Relaxed structures: Fm-3m LiBr(100) on P-421m AgYTe2(100)

9 cells of LiBr(100) on 4 of AgYTe2(100), with [01-2] along [01-2]; the film is strained by +3.9% and −4.6% in the plane and +0.7% along its normal. The learned potential PET-MAD placed the film on the substrate, for up to three pairs of terminations. DFT then relaxed up to 6 Å on each side of the interface, with the rest of the substrate held and the rest of the film rigid, and the same atoms of each slab alone.

The interface (28 Ag, 63 Br, 63 Li, 56 Te and 28 Y atoms), relaxed in r2SCAN+rVV10:
238
Lattice="9.2674 7.1244 0 -9.2674 7.1244 0 0 0 57.6" pbc="T T F"
Te -1.112 2.335 6.644
Te -5.745 9.46 6.644
Te -1.112 9.46 6.644
Te 3.522 9.46 6.644
Y -3.441 3.375 8.236
Y 1.193 3.375 8.236
Y -3.441 10.5 8.236
Y 1.193 10.5 8.236
Ag -0.832 0.658 8.764
Ag -5.466 7.783 8.764
Ag -0.832 7.782 8.764
Ag 3.801 7.782 8.764
Te -5.756 5.102 9.578
Te -1.122 5.102 9.578
Te 3.512 5.102 9.578
Te -1.122 12.227 9.578
Te 1.296 1.523 10.537
Te -3.338 8.648 10.537
Te 1.296 8.648 10.537
Te 5.93 8.648 10.537
Ag -4.678 3.663 11.895
Ag -0.044 3.663 11.895
Ag 4.59 3.663 11.895
Y -5.608 7.074 11.894
Y -0.974 7.074 11.894
Y 3.659 7.074 11.894
Y 8.293 7.074 11.894
Ag -0.044 10.788 11.895
Te -3.31 5.682 13.322
Te 1.324 5.682 13.322
Te 5.958 5.682 13.322
Te 1.324 12.807 13.322
Te -1.324 2.12 14
Te -5.958 9.245 14
Te -1.324 9.245 14
Te 3.31 9.245 14
Ag 0 0 15.442
Y -3.696 3.562 15.442
Y 0.937 3.562 15.442
Ag -4.634 7.124 15.442
Ag 0 7.124 15.442
Ag 4.634 7.124 15.442
Y -3.696 10.687 15.442
Y 0.937 10.687 15.442
Te -5.958 5.004 16.884
Te -1.324 5.004 16.884
Te 3.31 5.004 16.884
Te -1.324 12.129 16.884
Te 1.324 1.442 17.562
Te -3.31 8.566 17.562
Te 1.324 8.566 17.562
Te 5.958 8.566 17.562
Ag -4.634 3.562 19.004
Ag 0 3.562 19.004
Ag 4.634 3.562 19.004
Y -5.571 7.124 19.004
Y -0.937 7.124 19.004
Y 3.696 7.124 19.004
Y 8.33 7.124 19.004
Ag 0 10.687 19.004
Te -3.31 5.682 20.446
Te 1.324 5.682 20.446
Te 5.958 5.682 20.446
Te 1.324 12.807 20.446
Te -1.324 2.12 21.124
Te -5.958 9.245 21.124
Te -1.324 9.245 21.124
Te 3.31 9.245 21.124
Ag 0 0 22.566
Y -3.696 3.562 22.566
Y 0.937 3.562 22.566
Ag -4.634 7.124 22.566
Ag 0 7.124 22.566
Ag 4.634 7.124 22.566
Y -3.696 10.687 22.566
Y 0.937 10.687 22.566
Te -5.958 5.004 24.008
Te -1.324 5.004 24.008
Te 3.31 5.004 24.008
Te -1.324 12.129 24.008
Te 1.324 1.442 24.687
Te -3.31 8.566 24.687
Te 1.324 8.566 24.687
Te 5.958 8.566 24.687
Ag -0.039 3.472 26.137
Y -5.598 7.18 26.106
Y -0.963 7.172 26.118
Y 3.672 7.167 26.113
Y 8.305 7.175 26.102
Ag -4.679 10.585 26.141
Ag 4.581 10.575 26.149
Ag -0.06 10.566 26.151
Te 1.302 12.707 27.437
Te -3.335 5.59 27.455
Te 1.294 5.599 27.479
Te 5.933 5.591 27.462
Te -1.142 2.025 28.423
Te 3.475 9.129 28.444
Te -5.764 9.153 28.449
Te -1.148 9.131 28.471
Ag -5.471 6.486 29.237
Ag -0.791 13.629 29.241
Ag -0.849 6.46 29.292
Ag 3.831 6.48 29.29
Y -3.469 3.729 29.752
Y 1.187 3.736 29.775
Y -3.431 10.892 29.791
Y 1.178 10.883 29.765
Te -5.752 4.815 31.331
Te -1.133 4.742 31.365
Te 3.523 4.802 31.385
Te -1.093 11.997 31.359
Br -0.956 1.44 34.387
Br 3.16 7.814 34.419
Br -5.07 9.318 34.406
Br -4.018 3.793 34.546
Br -2.006 7.034 34.502
Br 0.097 10.104 34.478
Li -1.486 4.383 34.641
Br 1.107 4.601 34.575
Li 3.636 5.168 34.594
Br 6.215 5.4 34.589
Br -7.177 6.22 34.572
Li -0.5 13.044 34.602
Li 1.605 1.898 34.738
Li -4.6 6.671 34.686
Li 0.578 7.443 34.715
Li 5.733 8.231 34.731
Li -2.514 9.835 34.741
Li 2.641 10.665 34.71
Li -0.965 1.472 37.179
Li -4.043 3.845 37.226
Li 1.098 4.638 37.236
Li 6.232 5.429 37.243
Li -7.16 6.227 37.236
Li -2 7.013 37.213
Li 3.154 7.802 37.193
Li -5.085 9.395 37.181
Li 0.069 10.189 37.203
Br 1.612 1.847 37.301
Br -1.473 4.22 37.286
Br 3.667 5.014 37.282
Br -4.569 6.601 37.292
Br 0.587 7.392 37.296
Br 5.733 8.182 37.299
Br -2.508 9.757 37.302
Br 2.645 10.547 37.297
Br -0.458 12.931 37.281
Br -0.964 1.458 40.017
Li 1.611 1.853 40.017
Br -4.053 3.832 40.017
Li -1.478 4.228 40.017
Br 1.096 4.624 40.017
Li 3.67 5.02 40.017
Br 6.245 5.416 40.017
Br -7.142 6.207 40.017
Li -4.568 6.603 40.017
Br -1.993 6.999 40.017
Li 0.581 7.395 40.017
Br 3.155 7.79 40.017
Li 5.73 8.186 40.017
Br -5.082 9.374 40.017
Li -2.508 9.769 40.017
Br 0.066 10.165 40.017
Li 2.64 10.561 40.017
Li -0.449 12.936 40.017
Li -0.964 1.458 42.758
Br 1.611 1.853 42.758
Li -4.053 3.832 42.758
Br -1.478 4.228 42.758
Li 1.096 4.624 42.758
Br 3.67 5.02 42.758
Li 6.245 5.416 42.758
Li -7.142 6.207 42.758
Br -4.568 6.603 42.758
Li -1.993 6.999 42.758
Br 0.581 7.395 42.758
Li 3.155 7.79 42.758
Br 5.73 8.186 42.758
Li -5.082 9.374 42.758
Br -2.508 9.769 42.758
Li 0.066 10.165 42.758
Br 2.64 10.561 42.758
Br -0.449 12.936 42.758
Br -0.964 1.458 45.499
Li 1.611 1.853 45.499
Br -4.053 3.832 45.499
Li -1.478 4.228 45.499
Br 1.096 4.624 45.499
Li 3.67 5.02 45.499
Br 6.245 5.416 45.499
Br -7.142 6.207 45.499
Li -4.568 6.603 45.499
Br -1.993 6.999 45.499
Li 0.581 7.395 45.499
Br 3.155 7.79 45.499
Li 5.73 8.186 45.499
Br -5.082 9.374 45.499
Li -2.508 9.769 45.499
Br 0.066 10.165 45.499
Li 2.64 10.561 45.499
Li -0.449 12.936 45.499
Br 1.613 1.851 48.192
Br -1.476 4.226 48.192
Br 3.673 5.018 48.192
Br -4.565 6.601 48.192
Br 0.584 7.393 48.192
Br 5.732 8.184 48.192
Br -2.506 9.768 48.192
Br 2.643 10.559 48.192
Br -0.446 12.934 48.192
Li -0.959 1.466 48.284
Li -4.048 3.841 48.284
Li 1.101 4.632 48.284
Li 6.25 5.424 48.284
Li -7.137 6.215 48.284
Li -1.988 7.007 48.284
Li 3.16 7.799 48.284
Li -5.077 9.382 48.284
Li 0.071 10.173 48.284
Li 1.61 1.858 50.756
Li -1.479 4.233 50.756
Li 3.669 5.024 50.756
Li -4.568 6.608 50.756
Li 0.58 7.399 50.756
Li 5.729 8.191 50.756
Li -2.509 9.774 50.756
Li 2.64 10.566 50.756
Li -0.45 12.941 50.756
Br -0.963 1.457 50.998
Br -4.053 3.831 50.998
Br 1.096 4.623 50.998
Br 6.245 5.415 50.998
Br -7.142 6.206 50.998
Br -1.993 6.998 50.998
Br 3.155 7.789 50.998
Br -5.082 9.373 50.998
Br 0.066 10.164 50.998

The strained slab of Fm-3m LiBr(100) alone (63 Br and 63 Li atoms), relaxed in r2SCAN+rVV10:
126
Lattice="9.2674 7.1244 0 -9.2674 7.1244 0 0 0 30.24" pbc="T T F"
Br -0.961 1.44 6.872
Br -4.042 3.824 6.877
Br 1.084 4.626 6.878
Br 6.258 5.386 6.882
Br -7.137 6.183 6.876
Br -2.002 7.007 6.885
Br 3.165 7.775 6.873
Br -5.098 9.365 6.875
Br 0.074 10.14 6.882
Li 1.571 2.01 7.116
Li -1.507 4.357 7.13
Li 3.671 5.126 7.127
Li -4.602 6.718 7.131
Li 0.568 7.502 7.133
Li 5.708 8.332 7.132
Li -2.532 9.821 7.127
Li 2.613 10.67 7.128
Li -0.468 13.046 7.125
Li -0.966 1.448 9.574
Li -4.055 3.842 9.587
Li 1.082 4.657 9.594
Li 6.242 5.405 9.559
Li -7.15 6.235 9.571
Li -2.002 7.005 9.594
Li 3.156 7.812 9.583
Li -5.095 9.393 9.583
Li 0.062 10.179 9.574
Br 1.607 1.847 9.691
Br -1.481 4.224 9.692
Br 3.669 5.017 9.688
Br -4.57 6.599 9.691
Br 0.58 7.387 9.692
Br 5.728 8.188 9.69
Br -2.511 9.769 9.691
Br 2.637 10.551 9.689
Br -0.449 12.938 9.69
Br -0.968 1.461 12.387
Li 1.606 1.857 12.387
Br -4.057 3.836 12.387
Li -1.483 4.232 12.387
Br 1.091 4.627 12.387
Li 3.666 5.023 12.387
Br 6.24 5.419 12.387
Br -7.146 6.211 12.387
Li -4.572 6.607 12.387
Br -1.998 7.002 12.387
Li 0.576 7.398 12.387
Br 3.151 7.794 12.387
Li 5.725 8.19 12.387
Br -5.087 9.377 12.387
Li -2.513 9.773 12.387
Br 0.062 10.169 12.387
Li 2.636 10.565 12.387
Li -0.453 12.939 12.387
Li -0.968 1.461 15.128
Br 1.606 1.857 15.128
Li -4.057 3.836 15.128
Br -1.483 4.232 15.128
Li 1.091 4.627 15.128
Br 3.666 5.023 15.128
Li 6.24 5.419 15.128
Li -7.146 6.211 15.128
Br -4.572 6.607 15.128
Li -1.998 7.002 15.128
Br 0.576 7.398 15.128
Li 3.151 7.794 15.128
Br 5.725 8.19 15.128
Li -5.087 9.377 15.128
Br -2.513 9.773 15.128
Li 0.062 10.169 15.128
Br 2.636 10.565 15.128
Br -0.453 12.939 15.128
Br -0.968 1.461 17.869
Li 1.606 1.857 17.869
Br -4.057 3.836 17.869
Li -1.483 4.232 17.869
Br 1.091 4.627 17.869
Li 3.666 5.023 17.869
Br 6.24 5.419 17.869
Br -7.146 6.211 17.869
Li -4.572 6.607 17.869
Br -1.998 7.002 17.869
Li 0.576 7.398 17.869
Br 3.151 7.794 17.869
Li 5.725 8.19 17.869
Br -5.087 9.377 17.869
Li -2.513 9.773 17.869
Br 0.062 10.169 17.869
Li 2.636 10.565 17.869
Li -0.453 12.939 17.869
Br 1.609 1.855 20.562
Br -1.48 4.23 20.562
Br 3.668 5.021 20.562
Br -4.57 6.605 20.562
Br 0.579 7.396 20.562
Br 5.728 8.188 20.562
Br -2.51 9.771 20.562
Br 2.638 10.563 20.562
Br -0.451 12.937 20.562
Li -0.963 1.469 20.654
Li -4.052 3.844 20.654
Li 1.096 4.636 20.654
Li 6.245 5.427 20.654
Li -7.141 6.219 20.654
Li -1.993 7.011 20.654
Li 3.156 7.802 20.654
Li -5.082 9.385 20.654
Li 0.067 10.177 20.654
Li 1.605 1.862 23.126
Li -1.484 4.236 23.126
Li 3.665 5.028 23.126
Li -4.573 6.611 23.126
Li 0.575 7.403 23.126
Li 5.724 8.194 23.126
Li -2.514 9.778 23.126
Li 2.635 10.569 23.126
Li -0.454 12.944 23.126
Br -0.968 1.46 23.368
Br -4.057 3.835 23.368
Br 1.091 4.627 23.368
Br 6.24 5.418 23.368
Br -7.146 6.21 23.368
Br -1.998 7.001 23.368
Br 3.151 7.793 23.368
Br -5.087 9.376 23.368
Br 0.062 10.168 23.368
